Relaxed surfaces of LiTi2N3 (Immm)

Miller indices refer to the conventional cell with roughly a = 2.9 Å, b = 8.9 Å, c = 4.1 Å. A slab's termination, or an adsorbate's site, needn't be the most stable one. Unless it was free, the lattice is the bulk crystal's, which may come from another functional.

A (001) slab (4 Li, 12 N and 8 Ti atoms), relaxed in r2SCAN:
24
Lattice="2.9763 0 0 0 9.0912 0 0 0 20.8778" pbc="T T F"
Li 0 0 7.255
N 1.488 4.546 7.282
N 1.488 1.745 7.395
N 1.488 7.346 7.395
Ti 0 3.069 7.491
Ti 0 6.022 7.491
Ti 1.488 1.457 9.331
Ti 1.488 7.634 9.331
N 0 0 9.379
N 0 2.88 9.393
Li 1.488 4.546 9.44
N 0 6.212 9.393
Li 0 0 11.438
N 1.488 1.666 11.485
Ti 0 3.088 11.547
N 1.488 4.546 11.499
Ti 0 6.003 11.547
N 1.488 7.425 11.485
Ti 1.488 1.477 13.387
Ti 1.488 7.614 13.387
N 0 2.801 13.483
N 0 6.29 13.483
N 0 0 13.596
Li 1.488 4.546 13.623

A (001) slab with Cl added as an adsorbate (1 Cl, 8 Li, 24 N and 16 Ti atoms, net moment 0.8 μB), relaxed in r2SCAN with the first 24 atoms held:
49
Lattice="5.9526 0 0 0 9.0912 0 0 0 20.8778" pbc="T T F"
Li 0 0 6.005
Li 2.976 0 6.005
N 1.488 4.546 6.032
N 4.464 4.546 6.032
N 1.488 1.745 6.145
N 4.464 1.745 6.145
N 1.488 7.346 6.145
N 4.464 7.346 6.145
Ti 0 3.069 6.241
Ti 2.976 3.069 6.241
Ti 0 6.022 6.241
Ti 2.976 6.022 6.241
N 0 0 8.129
N 2.976 0 8.129
Ti 1.488 1.457 8.081
Ti 4.464 1.457 8.081
N 0 2.88 8.143
N 2.976 2.88 8.143
N 0 6.212 8.143
N 2.976 6.212 8.143
Ti 1.488 7.634 8.081
Ti 4.464 7.634 8.081
Li 1.488 4.546 8.19
Li 4.464 4.546 8.19
Li 0.036 0.05 10.201
Li 2.94 0.053 10.202
N 1.488 1.697 10.193
N 4.464 1.656 10.232
N 4.464 4.563 10.247
N 1.488 7.427 10.218
N 4.465 7.416 10.222
Ti 0.042 3.03 10.299
Ti 2.934 3.031 10.298
N 1.488 4.536 10.265
Ti 2.989 5.976 10.285
Ti 5.941 5.976 10.285
Ti 4.464 1.479 12.146
Ti 1.489 7.632 12.115
Ti 4.464 7.623 12.128
N 2.999 2.791 12.237
N 5.93 2.792 12.237
N 0.001 6.3 12.227
N 2.975 6.3 12.228
N 2.979 9.083 12.297
N 5.949 9.083 12.298
Li 4.465 4.52 12.407
Li 1.487 4.571 12.434
Ti 1.487 1.507 12.497
Cl 1.487 1.577 14.786

A (001) slab with Cl added as an adsorbate (1 Cl, 8 Li, 24 N and 16 Ti atoms, net moment 0.9 μB), relaxed in r2SCAN with the first 24 atoms held:
49
Lattice="5.9526 0 0 0 9.0912 0 0 0 20.8778" pbc="T T F"
Li 0 0 6.005
Li 2.976 0 6.005
N 1.488 4.546 6.032
N 4.464 4.546 6.032
N 1.488 1.745 6.145
N 4.464 1.745 6.145
N 1.488 7.346 6.145
N 4.464 7.346 6.145
Ti 0 3.069 6.241
Ti 2.976 3.069 6.241
Ti 0 6.022 6.241
Ti 2.976 6.022 6.241
N 0 0 8.129
N 2.976 0 8.129
Ti 1.488 1.457 8.081
Ti 4.464 1.457 8.081
N 0 2.88 8.143
N 2.976 2.88 8.143
N 0 6.212 8.143
N 2.976 6.212 8.143
Ti 1.488 7.634 8.081
Ti 4.464 7.634 8.081
Li 1.488 4.546 8.19
Li 4.464 4.546 8.19
Li 0.005 0 10.182
Li 2.971 0 10.182
N 1.488 1.672 10.23
N 4.465 1.669 10.22
N 1.488 4.546 10.228
N 4.464 4.545 10.221
N 1.488 7.419 10.23
N 4.464 7.422 10.22
Ti -0.001 3.102 10.3
Ti 2.977 3.102 10.3
Ti -0.001 5.989 10.3
Ti 2.977 5.989 10.3
Ti 1.488 1.478 12.145
Ti 4.465 1.473 12.13
Ti 1.488 7.613 12.145
Ti 4.465 7.619 12.13
N 2.985 2.742 12.223
N 5.944 2.742 12.223
N 2.985 6.349 12.223
N 5.944 6.349 12.223
N 0.003 0 12.311
N 2.973 0 12.31
Li 0.125 4.546 13.182
Li 2.848 4.546 13.18
Cl 1.488 4.545 14.917

A (001) slab with Cl added as an adsorbate (1 Cl, 8 Li, 24 N and 16 Ti atoms, net moment 0.5 μB), relaxed in r2SCAN with the first 24 atoms held:
49
Lattice="5.9526 0 0 0 9.0912 0 0 0 20.8778" pbc="T T F"
Li 0 0 6.005
Li 2.976 0 6.005
N 1.488 4.546 6.032
N 4.464 4.546 6.032
N 1.488 1.745 6.145
N 4.464 1.745 6.145
N 1.488 7.346 6.145
N 4.464 7.346 6.145
Ti 0 3.069 6.241
Ti 2.976 3.069 6.241
Ti 0 6.022 6.241
Ti 2.976 6.022 6.241
N 0 0 8.129
N 2.976 0 8.129
Ti 1.488 1.457 8.081
Ti 4.464 1.457 8.081
N 0 2.88 8.143
N 2.976 2.88 8.143
N 0 6.212 8.143
N 2.976 6.212 8.143
Ti 1.488 7.634 8.081
Ti 4.464 7.634 8.081
Li 1.488 4.546 8.19
Li 4.464 4.546 8.19
Li -0.001 -0.001 10.18
N 1.482 1.667 10.223
N 4.471 1.667 10.223
N 1.482 7.425 10.223
N 4.471 7.425 10.224
Li 2.977 9.09 10.18
Ti 0 3.094 10.312
Ti 2.976 3.091 10.292
N 1.492 4.546 10.253
N 4.461 4.546 10.254
Ti 0 5.998 10.314
Ti 2.976 6 10.293
Ti 1.487 1.466 12.135
Ti 4.465 1.466 12.135
Ti 1.486 7.626 12.136
Ti 4.465 7.625 12.136
N 2.976 2.739 12.204
N 0 2.768 12.234
N 0 6.323 12.233
N 2.976 6.353 12.203
N 0 0 12.32
N 2.976 -0.001 12.301
Li 1.593 4.542 12.77
Li 4.392 4.538 12.761
Cl 3.003 4.563 14.64

A (001) slab with Cl added as an adsorbate (1 Cl, 8 Li, 24 N and 16 Ti atoms, net moment 0.3 μB), relaxed in r2SCAN with the first 24 atoms held:
49
Lattice="5.9526 0 0 0 9.0912 0 0 0 20.8778" pbc="T T F"
Li 0 0 6.005
Li 2.976 0 6.005
N 1.488 4.546 6.032
N 4.464 4.546 6.032
N 1.488 1.745 6.145
N 4.464 1.745 6.145
N 1.488 7.346 6.145
N 4.464 7.346 6.145
Ti 0 3.069 6.241
Ti 2.976 3.069 6.241
Ti 0 6.022 6.241
Ti 2.976 6.022 6.241
N 0 0 8.129
N 2.976 0 8.129
Ti 1.488 1.457 8.081
Ti 4.464 1.457 8.081
N 0 2.88 8.143
N 2.976 2.88 8.143
N 0 6.212 8.143
N 2.976 6.212 8.143
Ti 1.488 7.634 8.081
Ti 4.464 7.634 8.081
Li 1.488 4.546 8.19
Li 4.464 4.546 8.19
Ti 0 3.141 10.156
N 1.475 4.54 10.244
N 4.478 4.54 10.244
Ti 0 5.985 10.242
Ti 2.976 5.972 10.249
N 1.491 7.435 10.218
N 4.461 7.435 10.218
Li 2.976 9.038 10.165
Li 5.952 9.089 10.173
N 1.46 1.66 10.255
N 4.492 1.66 10.255
Ti 2.976 3.085 10.323
Ti 1.528 1.397 12.121
Ti 4.424 1.397 12.121
Ti 1.477 7.574 12.102
Ti 4.475 7.574 12.102
N 2.976 2.777 12.233
N 0 6.29 12.218
N 2.976 6.273 12.22
N 2.976 9.087 12.34
N 5.952 9.081 12.305
N 0 2.764 12.42
Li 1.558 4.683 12.398
Li 4.391 4.681 12.399
Cl 0.001 3.547 14.006

A (001) slab (8 Li, 24 N and 16 Ti atoms), relaxed in r2SCAN with the first 24 atoms held:
48
Lattice="5.9526 0 0 0 9.0912 0 0 0 20.8778" pbc="T T F"
Li 0 0 6.005
Li 2.976 0 6.005
N 1.488 4.546 6.032
N 4.464 4.546 6.032
N 1.488 1.745 6.145
N 4.464 1.745 6.145
N 1.488 7.346 6.145
N 4.464 7.346 6.145
Ti 0 3.069 6.241
Ti 2.976 3.069 6.241
Ti 0 6.022 6.241
Ti 2.976 6.022 6.241
N 0 0 8.129
N 2.976 0 8.129
Ti 1.488 1.457 8.081
Ti 4.464 1.457 8.081
N 0 2.88 8.143
N 2.976 2.88 8.143
N 0 6.212 8.143
N 2.976 6.212 8.143
Ti 1.488 7.634 8.081
Ti 4.464 7.634 8.081
Li 1.488 4.546 8.19
Li 4.464 4.546 8.19
Li 0 -0.001 10.187
Li 2.976 -0.001 10.187
N 1.488 1.665 10.236
N 4.464 1.665 10.235
N 1.488 4.544 10.248
N 4.465 4.546 10.248
N 1.488 7.425 10.234
N 4.464 7.424 10.235
Ti 0 3.087 10.298
Ti 2.977 3.087 10.299
Ti 0 6.002 10.295
Ti 2.976 6.002 10.295
Ti 1.487 1.477 12.138
Ti 4.464 1.472 12.136
Ti 1.488 7.615 12.135
Ti 4.464 7.611 12.137
N 0 2.799 12.232
N 2.977 2.798 12.233
N 0.001 6.289 12.232
N 2.976 6.29 12.232
N 0 -0.001 12.346
N 2.977 9.09 12.346
Li 1.482 4.549 12.374
Li 4.47 4.542 12.374

A (001) slab with Cl added as an adsorbate (1 Cl, 8 Li, 24 N and 16 Ti atoms, net moment 1 μB), relaxed in HSE06+D4 with the first 24 atoms held:
49
Lattice="5.9526 0 0 0 9.0912 0 0 0 20.8778" pbc="T T F"
Li 0 0 6.005
Li 2.976 0 6.005
N 1.488 4.546 6.032
N 4.464 4.546 6.032
N 1.488 1.745 6.145
N 4.464 1.745 6.145
N 1.488 7.346 6.145
N 4.464 7.346 6.145
Ti 0 3.069 6.241
Ti 2.976 3.069 6.241
Ti 0 6.022 6.241
Ti 2.976 6.022 6.241
N 0 0 8.129
N 2.976 0 8.129
Ti 1.488 1.457 8.081
Ti 4.464 1.457 8.081
N 0 2.88 8.143
N 2.976 2.88 8.143
N 0 6.212 8.143
N 2.976 6.212 8.143
Ti 1.488 7.634 8.081
Ti 4.464 7.634 8.081
Li 1.488 4.546 8.19
Li 4.464 4.546 8.19
Li 0.036 0.06 10.158
Li 2.94 0.06 10.158
N 1.488 1.71 10.165
N 4.464 1.672 10.181
N 1.488 4.537 10.234
N 4.464 4.564 10.218
Ti 2.989 5.975 10.241
Ti 5.94 5.975 10.241
N 1.488 7.411 10.17
N 4.465 7.397 10.173
Ti 0.04 3.041 10.253
Ti 2.936 3.041 10.253
Ti 1.488 7.635 12.044
Ti 4.464 1.475 12.073
Ti 4.465 7.63 12.055
N 3.005 2.772 12.17
N 5.924 2.772 12.171
N 0.003 6.328 12.165
N 2.973 6.328 12.165
N 2.985 9.082 12.205
N 5.945 9.083 12.205
Li 4.465 4.5 12.339
Ti 1.487 1.505 12.376
Li 1.488 4.587 12.363
Cl 1.489 1.531 14.67

A (001) slab (8 Li, 24 N and 16 Ti atoms), relaxed in HSE06+D4 with the first 24 atoms held:
48
Lattice="5.9526 0 0 0 9.0912 0 0 0 20.8778" pbc="T T F"
Li 0 0 6.005
Li 2.976 0 6.005
N 1.488 4.546 6.032
N 4.464 4.546 6.032
N 1.488 1.745 6.145
N 4.464 1.745 6.145
N 1.488 7.346 6.145
N 4.464 7.346 6.145
Ti 0 3.069 6.241
Ti 2.976 3.069 6.241
Ti 0 6.022 6.241
Ti 2.976 6.022 6.241
N 0 0 8.129
N 2.976 0 8.129
Ti 1.488 1.457 8.081
Ti 4.464 1.457 8.081
N 0 2.88 8.143
N 2.976 2.88 8.143
N 0 6.212 8.143
N 2.976 6.212 8.143
Ti 1.488 7.634 8.081
Ti 4.464 7.634 8.081
Li 1.488 4.546 8.19
Li 4.464 4.546 8.19
Li 0 0 10.15
Li 2.976 0 10.15
N 1.488 1.682 10.189
N 4.464 1.682 10.189
N 1.488 4.546 10.218
N 4.464 4.546 10.218
N 1.488 7.409 10.189
N 4.464 7.409 10.189
Ti 0 3.093 10.255
Ti 2.976 3.093 10.255
Ti 0 5.998 10.255
Ti 2.976 5.998 10.255
Ti 1.488 1.473 12.067
Ti 4.464 1.473 12.067
Ti 1.488 7.618 12.067
Ti 4.464 7.618 12.067
N 0 2.779 12.17
N 2.976 2.779 12.17
N 0 6.312 12.17
N 2.976 6.312 12.17
N 0 0 12.263
N 2.976 0 12.263
Li 1.488 4.546 12.307
Li 4.464 4.546 12.307
